Relaxed surfaces of TaVO5 (Pnma)

Miller indices refer to the conventional cell with roughly a = 11.9 Å, b = 5.5 Å, c = 6.9 Å. A slab's termination, or an adsorbate's site, needn't be the most stable one. Unless it was free, the lattice is the bulk crystal's, which may come from another functional.

A (100) slab (20 O, 4 Ta and 4 V atoms), relaxed in r2SCAN+rVV10+U:
28
Lattice="5.5427 0 0 0 6.9564 0 0 0 27.8663" pbc="T T F"
O 1.411 0.04 7.618
V 1.29 6.602 9.134
O 5.39 5.607 9.381
O 2.735 5.746 9.662
O 1.271 1.105 10.143
Ta 4.129 4.782 10.57
O 2.875 3.329 10.762
O 0.013 3.502 10.936
Ta 1.404 2.395 11.524
O 4.181 5.759 12.146
O 0.04 1.216 12.584
O 2.807 1.227 12.554
V 4.189 0.382 13.001
O 1.447 3.532 13.226
O 4.204 0.051 14.657
V 1.423 3.86 14.88
O 0.054 4.728 15.325
O 2.829 4.667 15.309
O 1.384 2.28 15.736
Ta 4.177 5.875 16.356
O 2.769 0.005 16.942
O 0.089 6.828 17.125
Ta 1.363 1.305 17.315
O 4.073 4.583 17.739
O 0.002 2.279 18.261
O 2.655 2.123 18.477
V 4.082 3.127 18.753
O 4.165 3.525 20.27

A (100) slab with H added as an adsorbate (1 H, 20 O, 4 Ta and 4 V atoms, net moment 1 μB), relaxed in r2SCAN+rVV10+U with the first 8 atoms held:
29
Lattice="5.5427 0 0 0 6.9564 0 0 0 27.8663" pbc="T T F"
O 1.482 0.028 6.386
V 1.312 6.587 7.896
O 5.325 5.715 8.115
O 2.673 5.61 8.415
O 1.312 1.093 8.906
Ta 4.164 4.786 9.325
O 2.964 3.29 9.616
O 0.096 3.545 9.592
Ta 1.423 2.401 10.273
O 4.212 5.784 10.885
O 5.497 1.312 11.305
O 2.726 1.183 11.377
V 4.166 0.4 11.76
O 1.426 3.586 11.946
O 4.261 0.041 13.407
V 1.38 3.866 13.606
O 5.486 4.616 14.067
O 2.714 4.767 14.078
O 1.455 2.246 14.384
Ta 4.176 5.86 15.111
O 2.856 0.102 15.727
O 0.168 6.725 15.849
Ta 1.34 1.297 15.975
O 3.97 4.578 16.487
O 5.378 2.244 16.722
O 2.412 2.234 17.27
V 3.984 3.048 17.415
O 4.34 3.326 19.137
H 4.705 4.176 19.41

A (100) slab with H added as an adsorbate (1 H, 20 O, 4 Ta and 4 V atoms, net moment 1 μB), relaxed in r2SCAN+rVV10+U with the first 8 atoms held:
29
Lattice="5.5427 0 0 0 6.9564 0 0 0 27.8663" pbc="T T F"
O 1.482 0.028 6.386
V 1.312 6.587 7.896
O 5.325 5.715 8.115
O 2.673 5.61 8.415
O 1.312 1.093 8.906
Ta 4.164 4.786 9.325
O 2.964 3.29 9.616
O 0.096 3.545 9.592
Ta 1.421 2.396 10.271
O 4.233 5.778 10.887
O 2.724 1.163 11.328
O 5.503 1.336 11.332
V 4.161 0.404 11.748
O 1.525 3.554 11.975
O 4.152 0.076 13.391
V 1.372 3.891 13.613
O 5.429 4.624 13.906
O 2.634 4.876 14.154
O 1.466 2.332 14.505
Ta 4.2 5.816 15.081
O 0.286 6.79 15.527
O 3.019 0.119 15.929
Ta 1.448 1.219 15.994
O 4.251 4.538 16.405
O 0.158 1.964 17.166
O 2.624 2.333 17.346
V 4.382 3.142 17.641
H 2.014 2.704 17.995
O 4.305 3.683 19.123

A (100) slab with H added as an adsorbate (1 H, 20 O, 4 Ta and 4 V atoms, net moment 1 μB), relaxed in r2SCAN+rVV10+U with the first 8 atoms held:
29
Lattice="5.5427 0 0 0 6.9564 0 0 0 27.8663" pbc="T T F"
O 1.482 0.028 6.386
V 1.312 6.587 7.896
O 5.325 5.715 8.115
O 2.673 5.61 8.415
O 1.312 1.093 8.906
Ta 4.164 4.786 9.325
O 2.964 3.29 9.616
O 0.096 3.545 9.592
Ta 1.419 2.408 10.277
O 4.221 5.755 10.908
O 5.476 1.293 11.274
O 2.718 1.132 11.35
V 4.159 0.386 11.754
O 1.447 3.487 11.972
O 4.249 0.087 13.431
V 1.495 3.867 13.633
O 3.056 4.592 14.092
O 0.258 4.905 14.311
O 1.326 2.249 14.536
Ta 4.227 5.805 15.004
O 2.64 6.827 15.651
O 5.413 0.134 15.983
Ta 1.418 1.197 16.014
O 4.163 4.591 16.591
O 2.782 2.126 17.135
O 0.256 2.352 17.483
V 4.091 3.19 17.577
H 0.874 2.703 18.141
O 3.905 3.644 19.077

A (100) slab with H added as an adsorbate (1 H, 20 O, 4 Ta and 4 V atoms, net moment 1 μB), relaxed in r2SCAN+rVV10+U with the first 8 atoms held:
29
Lattice="5.5427 0 0 0 6.9564 0 0 0 27.8663" pbc="T T F"
O 1.482 0.028 6.386
V 1.312 6.587 7.896
O 5.325 5.715 8.115
O 2.673 5.61 8.415
O 1.312 1.093 8.906
Ta 4.164 4.786 9.325
O 2.964 3.29 9.616
O 0.096 3.545 9.592
Ta 1.422 2.396 10.27
O 4.201 5.771 10.892
O 5.488 1.303 11.267
O 2.715 1.184 11.371
V 4.16 0.402 11.745
O 1.394 3.526 11.99
O 4.255 0.086 13.392
V 1.549 3.903 13.62
O 3.05 4.596 13.891
O 0.31 4.931 14.139
O 1.428 2.373 14.563
Ta 4.274 5.835 15.078
O 2.635 6.764 15.567
O 5.449 0.108 15.945
Ta 1.483 1.221 16.023
O 4.238 4.512 16.362
O 2.788 1.916 17.186
O 0.297 2.298 17.392
V 4.074 3.155 17.636
H 0.885 2.666 18.064
O 4.165 3.661 19.131

A (100) slab with H added as an adsorbate (1 H, 20 O, 4 Ta and 4 V atoms, net moment 1 μB), relaxed in r2SCAN+rVV10+U with the first 8 atoms held:
29
Lattice="5.5427 0 0 0 6.9564 0 0 0 27.8663" pbc="T T F"
O 1.482 0.028 6.386
V 1.312 6.587 7.896
O 5.325 5.715 8.115
O 2.673 5.61 8.415
O 1.312 1.093 8.906
Ta 4.164 4.786 9.325
O 2.964 3.29 9.616
O 0.096 3.545 9.592
Ta 1.421 2.401 10.273
O 4.215 5.77 10.893
O 5.49 1.305 11.292
O 2.721 1.165 11.35
V 4.16 0.396 11.751
O 1.437 3.532 11.973
O 4.223 0.075 13.408
V 1.412 3.877 13.626
O 0.02 4.712 14.047
O 2.793 4.731 14.059
O 1.411 2.312 14.51
Ta 4.178 5.887 15.098
O 2.8 0.021 15.759
O 0.117 6.843 15.82
Ta 1.368 1.319 16.077
O 4.129 4.581 16.467
O 0.007 2.236 17.059
O 2.667 2.144 17.261
V 4.084 3.149 17.524
O 4.185 3.714 19.208
H 5.045 3.916 19.592

A (100) slab with H added as an adsorbate (1 H, 20 O, 4 Ta and 4 V atoms, net moment 1 μB), relaxed in r2SCAN+rVV10+U with the first 8 atoms held:
29
Lattice="5.5427 0 0 0 6.9564 0 0 0 27.8663" pbc="T T F"
O 1.482 0.028 6.386
V 1.312 6.587 7.896
O 5.325 5.715 8.115
O 2.673 5.61 8.415
O 1.312 1.093 8.906
Ta 4.164 4.786 9.325
O 2.964 3.29 9.616
O 0.096 3.545 9.592
Ta 1.427 2.4 10.273
O 4.227 5.775 10.889
O 5.46 1.336 11.279
O 2.694 1.147 11.368
V 4.154 0.401 11.746
O 1.458 3.539 11.969
O 4.252 0.066 13.397
V 1.378 3.882 13.619
O 5.463 4.624 14.012
O 2.689 4.826 14.077
O 1.448 2.313 14.491
Ta 4.183 5.878 15.088
O 2.865 0.091 15.761
O 0.179 6.769 15.772
Ta 1.369 1.305 16.046
O 4.054 4.578 16.458
O 5.434 2.158 16.941
O 2.542 2.199 17.305
V 4.045 3.119 17.485
O 4.333 3.65 19.155
H 5.238 3.857 19.422

A (100) slab (20 O, 4 Ta and 4 V atoms), relaxed in r2SCAN+rVV10+U with the first 8 atoms held:
28
Lattice="5.5427 0 0 0 6.9564 0 0 0 27.8663" pbc="T T F"
O 1.482 0.028 6.386
V 1.312 6.587 7.896
O 5.325 5.715 8.115
O 2.673 5.61 8.415
O 1.312 1.093 8.906
Ta 4.164 4.786 9.325
O 2.964 3.29 9.616
O 0.096 3.545 9.592
Ta 1.427 2.4 10.273
O 4.23 5.778 10.887
O 5.464 1.339 11.288
O 2.696 1.148 11.366
V 4.154 0.401 11.748
O 1.469 3.547 11.966
O 4.24 0.056 13.396
V 1.382 3.875 13.618
O 5.464 4.613 14.007
O 2.69 4.81 14.089
O 1.461 2.289 14.465
Ta 4.197 5.874 15.095
O 0.195 6.763 15.744
O 2.871 0.069 15.771
Ta 1.392 1.305 16.032
O 4.082 4.579 16.474
O 5.439 2.131 16.931
O 2.548 2.24 17.243
V 4.08 3.105 17.467
O 4.257 3.483 18.981
